Relaxed structures from a DFT study of interstitial O near the interface of amorphous HfO2 on amorphous InGaZnO4

They can include metastable forms and reference structures, such as a clean host or a free molecule. Learned potentials proposed many of the starting structures, and made any amorphous part.

A periodic cell (Ga20Hf40In20O161Zn20, charge -1, net moment 1 μB), relaxed in r2SCAN:
261
Lattice="11 0 0 0 11 0 0 0 26.3517" pbc="T T T"
O 7.873 1.063 0.064
O 6.049 8.411 0.114
In 1.725 9.326 0.238
O 5.186 0.095 0.463
O 4.368 5.723 0.45
Ga 0.86 4.358 0.718
O 3.434 8.277 0.683
In 9.532 2.173 0.904
O 10.368 5.61 0.884
Zn 5.246 2.032 1.007
O 0.208 7.976 1.125
O 7.623 9.793 1.541
Zn 6.979 7.509 1.597
O 7.178 5.436 1.7
In 4.843 9.579 1.822
O 0.744 10.309 1.848
In 1.876 1.058 1.909
In 9.695 9.585 1.864
O 0.751 2.862 1.984
O 1.839 5.391 1.978
Zn 7.28 0.616 2.077
O 3.658 2.159 2.186
Ga 8.992 5.523 2.237
In 3.64 6.613 2.236
O 8.787 7.47 2.301
O 6.64 2.434 2.358
Ga 0.65 6.787 2.478
O 9.273 0.853 2.643
O 9.221 3.671 2.642
O 5.367 7.763 2.787
O 3.199 10.463 2.823
Zn 2.939 3.784 2.864
Zn 6.209 4.211 2.93
O 1.976 7.848 3.137
O 4.505 4.867 3.446
O 5.837 10.877 3.38
O 10.457 5.941 3.639
Ga 1.615 9.64 3.579
Zn 4.221 0.952 3.718
In 0.092 3.852 3.802
Zn 8.167 2.46 3.888
O 10.34 9.302 3.925
O 1.222 0.648 4.094
O 7.669 5.989 4.531
In 9.126 7.612 4.515
In 10.195 0.379 4.611
O 1.988 4.006 4.551
In 5.797 7.203 4.76
Ga 6.839 10.393 4.816
O 3.675 6.818 4.893
O 6.756 3.279 5.032
O 7.302 8.669 4.96
O 8.167 0.684 5.218
O 10.132 2.644 5.176
O 3.732 1.767 5.386
O 2.102 9.471 5.421
In 3.651 4.803 5.515
Ga 7.261 4.814 5.9
In 2.027 0.645 6.102
Zn 5.431 2.154 6.075
Ga 2.996 8.008 6.075
O 5.954 0.098 6.279
O 5.635 5.615 6.299
O 9.9 7.529 6.466
O 10.989 10.751 6.5
O 4.762 8.46 6.655
Zn 0.385 8.805 6.78
Ga 10.549 3.058 6.938
Ga 7.729 0.935 7.099
O 0.068 4.772 7.313
O 1.806 7.42 7.322
O 8.35 4.841 7.379
Ga 4.901 10.118 7.449
O 3.261 4.508 7.518
Ga 9.744 6.081 7.545
O 0.948 1.955 7.58
O 6.447 2.197 7.731
Zn 5.574 6.977 7.71
O 3.182 10.755 7.71
O 9.151 2.136 7.779
Zn 1.712 5.609 8.039
O 8.515 10.524 7.982
In 10.402 0.389 8.469
O 7.232 7.233 8.646
O 0.62 9.512 8.805
In 7.747 3.445 9.001
O 5.866 10.358 8.95
Zn 1.928 2.387 9.14
Ga 4.204 4.549 9.179
O 4.474 6.487 9.196
In 7.626 9.151 9.228
O 10.337 6.623 9.259
Ga 2.386 10.063 9.254
Zn 5.432 1.388 9.37
O 3.835 2.72 9.519
O 6.051 4.517 9.81
O 2.385 5.399 10.036
Ga 10.952 8.274 10.019
O 3.608 8.91 9.976
O 1.916 0.536 10.19
O 9.936 0.854 10.432
O 7.048 1.984 10.382
O 9.236 3.903 10.405
In 6.334 6.543 10.503
Ga 3.154 7.127 10.48
O 9.32 8.902 10.56
Ga 9.679 5.644 10.698
O 4.661 0.525 10.932
O 1.218 2.843 10.936
O 1.414 7.853 11.061
O 6.511 8.747 11.057
Ga 4.913 9.746 11.093
In 8.147 0.586 11.448
Zn 0.505 0.463 11.525
In 3.234 1.839 11.523
O 8.199 6.319 11.541
Ga 1.727 4.479 11.598
O 4.55 6.701 11.82
O 0.034 5.263 11.889
Zn 6.553 2.931 12.045
O 3.472 3.916 12.106
In 10.055 3.177 12.285
In 8.629 8.316 12.514
O 0.361 9.896 12.612
O 4.306 9.386 12.813
O 6.28 1.104 12.855
Ga 4.456 5.208 12.869
O 8.233 2.155 12.958
Ga 1.085 8.266 12.958
O 8.338 10.335 13.044
O 6.145 4.429 13.15
O 10.871 1.489 13.167
O 2.738 1.037 13.365
O 2.045 6.655 13.443
O 10.419 7.439 13.375
Zn 5.568 8.206 13.523
O 1.182 3.876 13.576
Zn 7.791 5.632 13.598
O 7.227 7.466 13.76
O 9.447 4.532 13.931
Zn 10.193 10.679 13.912
Hf 0.231 5.675 14.12
Zn 3.314 10.313 14.146
Hf 1.43 2.08 14.465
Hf 7.34 0.965 14.67
O 4.261 5.523 14.695
O 1.879 8.825 14.75
O 5.64 2.295 15.248
Hf 2.995 7.126 15.281
O 4.741 8.185 15.354
O 8.93 10.876 15.429
O 0.654 0.299 15.533
Hf 5.653 4.262 15.451
O 7.366 5.154 15.602
O 8.406 2.363 15.758
O 1.66 5.64 15.84
O 6.052 10.826 15.797
O 2.863 2.594 15.886
O 0.089 2.783 15.933
O 10.204 6 15.892
O 3.325 10.705 16.063
Hf 9.174 4.25 16.162
Hf 9.975 1.146 16.564
Hf 4.485 1.248 16.585
Hf 1.321 9.738 16.703
Hf 5.829 9.037 16.816
O 7.51 8.048 16.943
O 10.799 8.264 17.128
O 2.405 7.849 17.159
O 5.398 4.377 17.395
Hf 0.578 6.406 17.426
Hf 1.738 3.35 17.482
O 10.869 4.34 17.654
O 10.451 10.607 17.85
O 8.297 4.648 17.946
O 5.082 7.429 17.97
O 5.839 1.498 18.085
Hf 9.042 8.777 18.139
Hf 6.734 6.125 18.202
O 9.318 1.992 18.31
O 3.46 2.299 18.297
O 2.236 10.283 18.363
O 5.07 9.956 18.548
O 2.096 5.147 18.561
O 7.932 10.406 18.584
O 1.016 1.988 18.686
Hf 3.519 8.519 19.031
Hf 5.205 3.243 19.175
O 8.113 7.215 19.221
Hf 9.796 3.801 19.294
O 10.581 6.145 19.317
Hf 9.649 0.448 19.647
Hf 2.537 0.858 19.704
O 1.655 7.791 19.717
Hf 6.293 0.27 19.766
O 5.833 5.328 19.76
O 9.971 8.929 19.99
O 6.828 2.54 20.192
O 4.544 1.289 20.405
Hf 1.372 5.777 20.369
O 8.61 4.811 20.535
O 0.488 0.189 20.63
O 2.969 9.944 20.638
O 0.399 4.053 20.73
O 4.246 7.621 20.686
O 9.662 2.234 20.773
O 4.143 3.848 20.805
O 8.093 0.189 20.941
Hf 9.255 6.717 20.912
Hf 0.777 9.14 21.056
O 2.251 2.015 21.405
O 5.971 9.931 21.465
Hf 4.662 5.738 21.609
Hf 7.541 3.569 21.756
O 0.149 7.034 21.766
Hf 0.356 2.263 21.877
O 7.898 7.836 21.879
O 2.535 5.938 21.99
Hf 4.114 2.347 22.33
O 6.499 5.214 22.315
Hf 4.166 9.233 22.268
Hf 7.885 9.79 22.403
O 2.067 8.696 22.622
O 10.062 9.56 22.581
O 4.012 0.235 22.852
O 6.153 2.441 22.89
O 8.942 5.634 22.87
O 5.078 7.396 23.11
O 4.139 4.301 23.226
O 8.714 2.898 23.273
O 0.591 0.83 23.458
O 0.398 3.415 23.529
Hf 1.52 6.964 23.453
Hf 7.241 6.732 23.575
O 8.505 0.128 24.02
O 7.245 8.775 24.128
O 3.252 2.132 24.309
Hf 9.678 4.434 24.36
Hf 10.388 10.429 24.381
O 3.95 9.276 24.526
O 6.112 0.318 24.565
Hf 7.305 2.002 24.581
O 0.084 6.033 24.611
O 2.941 6.346 24.711
Hf 4.114 0.253 24.876
O 5.884 5.848 24.904
O 0.599 8.642 24.894
Hf 1.189 2.073 25.006
Hf 3.99 4.358 25.191
O 8.479 6.364 25.27
Hf 4.569 7.423 25.332
O 8.222 3.619 25.62
O 5.558 3.075 25.741
Hf 7.256 10.036 25.797
O 10.784 0.817 25.929
O 10.731 3.35 25.93
Hf 10.145 7.289 25.876
O 9.29 9.267 25.915
O 2.246 3.701 26.016
O 2.37 0.395 26.115
Zn 6.829 4.826 26.262

A periodic cell (Ga20Hf40In20O161Zn20, charge -1, net moment 1 μB), relaxed in r2SCAN:
261
Lattice="11 0 0 0 11 0 0 0 26.3517" pbc="T T T"
O 7.875 1.05 0.059
O 6.049 8.4 0.112
In 1.729 9.313 0.229
O 4.375 5.709 0.446
O 5.186 0.087 0.463
Ga 0.865 4.344 0.718
O 3.435 8.261 0.677
In 9.532 2.164 0.891
O 10.376 5.601 0.887
Zn 5.238 2.027 0.998
O 0.21 7.965 1.12
O 7.626 9.78 1.534
Zn 6.975 7.493 1.593
O 7.176 5.422 1.696
In 4.842 9.562 1.813
O 0.744 10.295 1.841
In 1.878 1.043 1.897
In 9.694 9.567 1.851
O 0.75 2.845 1.982
O 1.839 5.367 1.987
Zn 7.27 0.603 2.056
O 3.654 2.149 2.182
Ga 8.991 5.514 2.23
In 3.641 6.592 2.227
O 8.785 7.457 2.295
O 6.631 2.423 2.35
Ga 0.649 6.77 2.469
O 9.264 0.855 2.636
O 9.223 3.665 2.638
O 5.363 7.748 2.789
O 3.201 10.444 2.823
Zn 2.939 3.765 2.887
Zn 6.202 4.204 2.927
O 1.981 7.828 3.127
O 5.841 10.862 3.371
O 4.501 4.855 3.454
O 10.455 5.934 3.638
Ga 1.613 9.617 3.565
Zn 4.23 0.939 3.702
In 0.096 3.848 3.79
Zn 8.154 2.448 3.853
O 10.33 9.294 3.914
O 1.224 0.626 4.08
O 7.665 5.996 4.529
In 9.123 7.607 4.512
In 10.192 0.379 4.584
O 1.983 3.994 4.573
In 5.788 7.202 4.766
Ga 6.842 10.391 4.811
O 3.666 6.794 4.908
O 6.764 3.288 5.004
O 7.301 8.666 4.967
O 8.168 0.688 5.21
O 10.177 2.633 5.181
O 3.731 1.759 5.364
O 2.061 9.428 5.418
In 3.65 4.784 5.541
Ga 7.262 4.816 5.886
In 2.021 0.635 6.072
Zn 5.422 2.166 6.054
Ga 2.986 7.985 6.083
O 5.949 0.105 6.266
O 5.635 5.605 6.305
O 9.912 7.515 6.465
O 10.965 10.742 6.472
O 4.759 8.454 6.643
Zn 0.392 8.79 6.756
Ga 10.616 3.046 6.933
Ga 7.725 0.968 7.077
O 1.815 7.392 7.349
O 0.07 4.762 7.38
O 8.331 4.889 7.388
Ga 4.872 10.128 7.409
O 3.272 4.431 7.549
O 0.996 1.928 7.581
Ga 9.761 6.09 7.572
O 6.462 2.247 7.677
Zn 5.559 6.971 7.715
O 3.141 10.719 7.661
O 9.18 2.164 7.758
O 8.46 10.577 8.033
Zn 1.746 5.574 8.068
In 10.4 0.371 8.417
O 7.181 7.279 8.69
O 0.596 9.506 8.787
In 7.772 3.456 8.923
O 5.773 10.409 8.942
Zn 2.03 2.265 9.141
Ga 4.2 4.512 9.239
O 4.477 6.405 9.178
Ga 2.373 9.988 9.213
O 10.261 6.635 9.312
In 7.535 9.206 9.268
Zn 5.469 1.318 9.434
O 3.949 2.655 9.54
O 3.639 8.859 9.891
O 6.098 4.479 9.992
Ga 10.909 8.303 10.04
O 2.375 5.345 10.061
O 2.137 0.462 10.226
O 7.113 1.95 10.277
O 10.108 0.935 10.362
Ga 3.131 7.098 10.479
O 9.286 9.005 10.546
O 8.982 3.947 10.607
In 6.305 6.605 10.557
Ga 9.617 5.671 10.771
O 1.371 2.739 10.935
O 1.406 7.875 11.026
O 6.436 8.789 11.085
Ga 4.79 9.723 11.158
O 4.958 0.549 11.251
In 8.325 0.684 11.317
Zn 0.655 0.635 11.533
In 3.39 1.85 11.555
Ga 1.7 4.397 11.636
O 8.177 6.437 11.603
Zn 6.757 3.378 11.701
O 4.509 6.673 11.754
O 10.994 5.2 11.894
O 3.488 3.927 12.156
In 9.827 3.257 12.508
In 8.653 8.425 12.518
O 0.386 9.979 12.544
O 3.946 9.172 12.728
O 7.899 2.163 12.873
Ga 4.44 5.269 12.893
Ga 1.175 8.372 12.941
O 8.341 10.497 12.949
O 6.178 4.56 13.149
O 10.781 1.577 13.173
O 2.679 1.082 13.332
O 10.461 7.516 13.315
O 2.057 6.702 13.425
O 1.153 3.927 13.605
Zn 5.637 8.667 13.636
Zn 7.713 5.856 13.729
O 7.234 7.704 13.809
Zn 10.244 10.721 13.881
O 5.733 10.75 13.919
O 9.367 4.668 13.986
Hf 0.253 5.772 14.117
Zn 3.591 10.505 14.093
Hf 1.415 2.121 14.473
Hf 7.338 0.916 14.561
O 4.279 5.57 14.722
O 1.811 8.827 14.798
O 5.618 2.299 15.127
Hf 3.027 7.212 15.26
Hf 5.673 4.27 15.408
O 4.759 8.305 15.41
O 8.906 10.882 15.362
O 0.62 0.332 15.502
O 8.404 2.4 15.695
O 7.342 5.248 15.692
O 1.676 5.728 15.815
O 2.836 2.655 15.872
O 0.056 2.802 15.934
O 10.221 6.04 15.902
O 3.338 10.807 16.021
O 6.154 10.94 16.066
Hf 9.189 4.277 16.171
Hf 9.927 1.164 16.529
Hf 4.505 1.32 16.574
Hf 1.334 9.77 16.663
O 7.545 8.015 16.948
Hf 5.88 9.041 16.9
O 10.83 8.292 17.143
O 2.444 7.88 17.168
O 5.381 4.308 17.352
Hf 0.618 6.441 17.424
Hf 1.74 3.365 17.495
O 10.886 4.367 17.645
O 10.425 10.627 17.82
O 8.316 4.628 17.958
O 5.114 7.429 17.982
O 5.836 1.51 18.11
Hf 9.063 8.766 18.145
Hf 6.767 6.107 18.151
O 9.309 2.002 18.29
O 3.455 2.305 18.29
O 2.257 10.305 18.338
O 2.112 5.16 18.559
O 5.075 9.943 18.613
O 7.916 10.376 18.577
O 1.009 2.015 18.709
Hf 3.516 8.526 19.026
Hf 5.209 3.253 19.175
O 8.121 7.191 19.216
Hf 9.82 3.799 19.288
O 10.591 6.146 19.318
Hf 9.653 0.453 19.624
Hf 2.538 0.858 19.694
O 5.84 5.306 19.716
O 1.652 7.792 19.712
Hf 6.292 0.276 19.778
O 9.976 8.922 19.99
O 6.825 2.535 20.205
O 4.537 1.289 20.412
Hf 1.377 5.778 20.369
O 8.63 4.796 20.535
O 0.484 0.185 20.615
O 2.952 9.942 20.638
O 0.412 4.053 20.736
O 4.247 7.62 20.684
O 9.67 2.23 20.756
O 4.133 3.853 20.799
O 8.106 0.178 20.928
Hf 9.26 6.706 20.906
Hf 0.78 9.14 21.058
O 2.252 2.007 21.408
O 5.976 9.937 21.485
Hf 4.667 5.737 21.588
Hf 7.547 3.569 21.752
O 0.154 7.026 21.768
Hf 0.358 2.257 21.87
O 7.904 7.83 21.874
O 2.543 5.94 21.99
Hf 4.113 2.346 22.324
O 6.502 5.218 22.293
Hf 4.165 9.228 22.265
Hf 7.89 9.783 22.395
O 2.07 8.691 22.624
O 10.073 9.554 22.578
O 4.008 0.23 22.851
O 6.156 2.44 22.893
O 8.94 5.624 22.869
O 5.08 7.393 23.108
O 4.144 4.299 23.219
O 8.721 2.887 23.266
Hf 1.522 6.958 23.45
O 0.593 0.822 23.453
O 0.401 3.406 23.526
Hf 7.243 6.726 23.569
O 8.509 0.121 24.014
O 7.254 8.766 24.125
O 3.256 2.131 24.308
Hf 9.682 4.424 24.354
Hf 10.392 10.421 24.376
O 3.952 9.269 24.524
O 6.114 0.308 24.563
Hf 7.309 1.991 24.572
O 0.087 6.022 24.608
O 2.942 6.336 24.712
Hf 4.117 0.247 24.871
O 5.887 5.838 24.895
O 0.6 8.632 24.89
Hf 1.191 2.068 24.998
Hf 3.99 4.347 25.181
O 8.48 6.356 25.269
Hf 4.571 7.413 25.322
O 8.226 3.606 25.616
O 5.561 3.069 25.737
Hf 7.259 10.024 25.79
O 10.788 0.811 25.926
O 10.734 3.344 25.927
Hf 10.147 7.278 25.87
O 9.294 9.258 25.911
O 2.248 3.691 26.012
O 2.372 0.383 26.11
Zn 6.825 4.811 26.256

A periodic cell (Ga20Hf40In20O161Zn20, charge -1, net moment 1 μB), relaxed in r2SCAN:
261
Lattice="11 0 0 0 11 0 0 0 26.3517" pbc="T T T"
O 7.909 1.077 0.048
O 6.067 8.409 0.104
In 1.734 9.323 0.236
O 4.368 5.727 0.446
O 5.213 0.083 0.459
Ga 0.854 4.346 0.709
O 3.446 8.276 0.68
In 9.581 2.132 0.928
O 10.377 5.607 0.865
Zn 5.265 2.027 0.999
O 0.207 7.975 1.119
O 7.657 9.796 1.523
Zn 6.989 7.49 1.582
O 7.194 5.422 1.684
In 4.862 9.567 1.821
In 1.899 1.043 1.912
In 9.71 9.559 1.88
O 0.755 10.3 1.853
O 0.746 2.833 1.965
O 1.844 5.368 1.973
Zn 7.296 0.607 2.073
O 3.674 2.143 2.175
Ga 9.007 5.512 2.221
O 6.661 2.416 2.345
In 3.658 6.591 2.256
O 8.793 7.458 2.301
Ga 0.664 6.775 2.462
O 9.243 3.664 2.628
O 9.282 0.853 2.683
O 5.388 7.748 2.782
O 3.224 10.451 2.829
Zn 2.958 3.769 2.852
Zn 6.249 4.189 2.929
O 1.991 7.836 3.117
O 4.536 4.817 3.43
O 5.872 10.86 3.377
O 10.471 5.929 3.624
Ga 1.636 9.627 3.577
Zn 4.259 0.946 3.711
In 0.108 3.84 3.797
Zn 8.219 2.435 3.886
O 10.35 9.284 3.941
O 1.252 0.633 4.096
O 2.004 3.982 4.54
O 7.681 5.954 4.53
In 9.138 7.58 4.518
In 10.234 0.358 4.647
O 3.692 6.748 4.835
In 5.814 7.171 4.76
Ga 6.872 10.368 4.818
O 6.805 3.24 5.02
O 7.32 8.639 4.957
O 10.151 2.637 5.182
O 8.212 0.632 5.266
O 3.778 1.785 5.373
O 2.09 9.42 5.411
In 3.687 4.729 5.515
Ga 7.281 4.777 5.901
Ga 2.991 7.937 6.008
In 2.062 0.66 6.101
Zn 5.505 2.087 6.056
O 5.956 0.052 6.257
O 5.645 5.566 6.291
O 9.885 7.49 6.474
O 0.042 10.769 6.537
O 4.769 8.376 6.61
Zn 0.387 8.757 6.749
Ga 10.616 3.034 6.947
Ga 7.852 0.911 7.141
O 1.834 7.314 7.254
O 0.052 4.767 7.352
O 8.319 4.816 7.414
Ga 4.909 10.044 7.386
O 1.08 2.03 7.534
O 3.313 4.438 7.532
Ga 9.718 6.058 7.579
O 6.512 2.138 7.718
Zn 5.546 6.912 7.718
O 3.198 10.673 7.657
O 9.234 2.125 7.821
Zn 1.746 5.527 8.003
O 8.599 10.547 8.115
In 10.574 0.373 8.568
O 7.204 7.191 8.657
O 0.573 9.293 8.71
O 5.857 10.278 8.901
In 7.742 3.385 9.01
Zn 2.088 2.241 9.17
Ga 4.221 4.496 9.219
O 4.475 6.393 9.221
In 7.609 9.114 9.213
Ga 2.335 9.936 9.151
Zn 5.41 1.265 9.321
O 10.219 6.614 9.315
O 3.946 2.688 9.587
O 1.55 0.412 9.811
O 3.536 8.804 9.93
O 6.08 4.449 10
Ga 10.88 8.248 10.043
O 2.333 5.327 10.059
O 6.956 1.883 10.369
O 10.01 1.016 10.474
O 9.099 3.91 10.505
In 6.309 6.533 10.537
Ga 3.077 7.05 10.492
O 9.28 8.992 10.6
O 4.382 0.368 10.738
Ga 9.611 5.641 10.761
O 1.494 2.638 11.038
O 6.446 8.693 11.029
O 1.343 7.838 11.092
Ga 4.831 9.647 11.055
In 8.255 0.625 11.343
Zn 0.658 0.68 11.565
Ga 1.696 4.363 11.632
O 8.171 6.392 11.615
In 3.564 1.928 11.762
O 4.486 6.756 11.815
Zn 6.51 3.11 11.912
O 10.992 5.166 11.9
O 3.48 4.002 12.2
In 9.831 3.222 12.422
In 8.557 8.433 12.525
O 0.26 9.973 12.543
O 4.273 9.432 12.816
O 5.468 1.58 12.916
O 8.044 2.181 12.87
Ga 4.447 5.322 12.919
Ga 1.012 8.337 12.951
O 7.855 10.458 12.95
O 10.761 1.574 13.213
O 6.153 4.57 13.191
O 2.529 0.977 13.304
O 10.362 7.477 13.351
O 1.989 6.725 13.47
O 1.168 3.92 13.629
Zn 5.586 8.37 13.586
Zn 7.759 5.773 13.671
O 7.229 7.612 13.851
Zn 10.218 10.741 13.908
O 9.373 4.611 13.985
Hf 0.216 5.722 14.128
Zn 3.252 10.346 14.147
Hf 7.238 1.034 14.502
Hf 1.36 2.111 14.478
O 4.247 5.61 14.748
O 1.814 8.897 14.739
O 5.568 2.351 15.167
Hf 2.958 7.2 15.281
O 8.84 10.936 15.25
Hf 5.647 4.327 15.434
O 4.692 8.286 15.375
O 0.564 0.322 15.509
O 8.296 2.397 15.682
O 7.33 5.263 15.697
O 5.997 10.881 15.734
O 1.638 5.698 15.837
O 2.8 2.614 15.88
O 10.982 2.79 15.928
O 10.182 6.019 15.909
O 3.252 10.779 16.062
Hf 9.152 4.269 16.176
Hf 9.851 1.158 16.496
Hf 4.459 1.284 16.558
Hf 1.265 9.785 16.708
Hf 5.835 9.097 16.82
O 7.49 8.052 16.935
O 10.771 8.282 17.124
O 2.371 7.899 17.154
O 5.356 4.369 17.373
Hf 0.566 6.435 17.434
Hf 1.72 3.366 17.502
O 10.863 4.361 17.65
O 10.398 10.631 17.774
O 5.077 7.466 17.949
O 8.286 4.635 17.963
O 5.819 1.522 18.055
Hf 6.73 6.142 18.148
Hf 9.014 8.773 18.135
O 9.281 1.997 18.267
O 3.437 2.313 18.291
O 2.184 10.31 18.369
O 5.035 9.995 18.527
O 7.885 10.406 18.525
O 2.087 5.163 18.561
O 0.988 2.032 18.726
Hf 3.506 8.541 19.018
Hf 5.196 3.262 19.162
O 8.109 7.208 19.212
Hf 9.796 3.781 19.282
O 10.569 6.169 19.316
Hf 9.662 0.439 19.615
Hf 6.288 0.297 19.747
Hf 2.531 0.874 19.705
O 5.825 5.339 19.72
O 1.644 7.804 19.707
O 9.963 9.021 19.956
O 6.819 2.54 20.178
O 4.537 1.303 20.395
Hf 1.36 5.79 20.371
O 8.615 4.79 20.529
O 0.493 0.203 20.622
O 2.972 9.959 20.626
O 9.674 2.216 20.733
O 0.382 4.072 20.74
O 4.242 7.636 20.665
O 4.142 3.861 20.797
O 8.098 0.185 20.896
Hf 9.242 6.685 20.914
Hf 0.769 9.156 21.048
O 2.249 2.028 21.409
O 5.974 9.947 21.444
Hf 4.662 5.754 21.587
Hf 7.525 3.572 21.747
O 0.136 7.049 21.754
Hf 0.349 2.265 21.868
O 7.906 7.841 21.863
O 2.534 5.954 21.981
Hf 4.112 2.358 22.327
O 6.496 5.228 22.291
Hf 4.17 9.243 22.257
Hf 7.891 9.795 22.377
O 2.068 8.709 22.606
O 10.073 9.563 22.564
O 4.022 0.243 22.847
O 6.156 2.449 22.887
O 8.931 5.635 22.858
O 5.079 7.405 23.091
O 8.739 2.885 23.225
O 4.138 4.309 23.217
O 0.593 0.832 23.448
Hf 1.522 6.98 23.448
O 0.408 3.413 23.525
Hf 7.233 6.746 23.569
O 8.516 0.135 23.995
O 7.24 8.793 24.103
O 3.256 2.135 24.305
Hf 9.685 4.429 24.334
Hf 10.394 10.425 24.37
O 3.959 9.282 24.517
O 6.124 0.331 24.564
Hf 7.334 2.001 24.561
O 0.081 6.034 24.587
O 2.939 6.358 24.704
Hf 4.128 0.257 24.873
O 5.877 5.857 24.892
O 0.613 8.639 24.884
Hf 1.195 2.069 24.997
Hf 3.988 4.362 25.183
O 8.474 6.401 25.254
Hf 4.567 7.43 25.333
O 8.198 3.653 25.544
O 5.552 3.084 25.741
Hf 7.269 10.04 25.786
O 10.809 0.796 25.925
O 10.714 3.335 25.921
Hf 10.149 7.29 25.86
O 9.298 9.265 25.888
O 2.238 3.706 25.999
O 2.389 0.39 26.115
Zn 6.81 4.819 26.251
